Relaxed crystal structures

Cu4Se5S (Pmmn), relaxed in r2SCAN:
{"group": "Pmmn", "origin": 2, "cell": {"a": 7.567, "b": 8.054, "c": 6.335}, "sites": [["Cu", "4e", 0.25, 0.508, 0.0043], ["Cu", "4f", 0.5123, 0.25, 0.5827], ["Se", "2a", 0.25, 0.25, 0.7881], ["Se", "8g", 0.0013, 0.6034, 0.7601], ["S", "2b", 0.25, 0.75, 0.21]]}

LiNi4Cu7 (P-1), relaxed in r2SCAN:
{"group": "P-1", "cell": {"a": 4.325, "b": 4.985, "c": 6.616, "alpha": 78.93, "beta": 71.11, "gamma": 89.98}, "sites": [["Li", "1a", 0, 0, 0], ["Ni", "2i", 0.1617, 0.4152, 0.3326], ["Ni", "2i", 0.3387, 0.8293, 0.6654], ["Cu", "1c", 0, 0.5, 0], ["Cu", "2i", 0.1686, 0.9171, 0.335], ["Cu", "2i", 0.3333, 0.3335, 0.6652], ["Cu", "2i", 0.4984, 0.748, 0.9993]]}

LiNi4Cu7 (P4mm), relaxed in r2SCAN:
{"group": "P4mm", "cell": {"a": 3.538, "c": 10.678}, "sites": [["Li", "1a", 0, 0, 0], ["Cu", "1b", 0.5, 0.5, -0.0004], ["Cu", "2c", 0.5, 0, 0.1711], ["Ni", "1a", 0, 0, 0.3378], ["Ni", "1b", 0.5, 0.5, 0.3369], ["Ni", "2c", 0.5, 0, 0.4923], ["Cu", "1a", 0, 0, 0.6586], ["Cu", "1b", 0.5, 0.5, 0.6593], ["Cu", "2c", 0.5, 0, 0.8283]]}

CuZnGaSe3 (C222), relaxed in r2SCAN:
{"group": "C222", "cell": {"a": 16.754, "b": 5.607, "c": 5.646}, "sites": [["Zn", "2a", 0, 0, 0], ["Zn", "2c", 0.5, 0, 0.5], ["Cu", "4e", 0.3313, 0, 0], ["Ga", "4f", 0.167, 0, 0.5], ["Se", "8l", 0.0856, 0.2525, 0.2453], ["Se", "4k", 0.25, 0.25, 0.7537]]}

CuGa2AsSe2 (Cm), relaxed in r2SCAN:
{"group": "Cm", "cell": {"a": 13.17, "b": 3.978, "c": 5.629, "beta": 115.15}, "sites": [["Cu", "2a", 0, 0, 0], ["Ga", "2a", 0.3285, 0, 0.3531], ["Ga", "2a", 0.6627, 0, 0.658], ["As", "2a", 0.1574, 0, 0.4086], ["Se", "2a", 0.4981, 0, 0.7566], ["Se", "2a", 0.8335, 0, 0.0873]]}
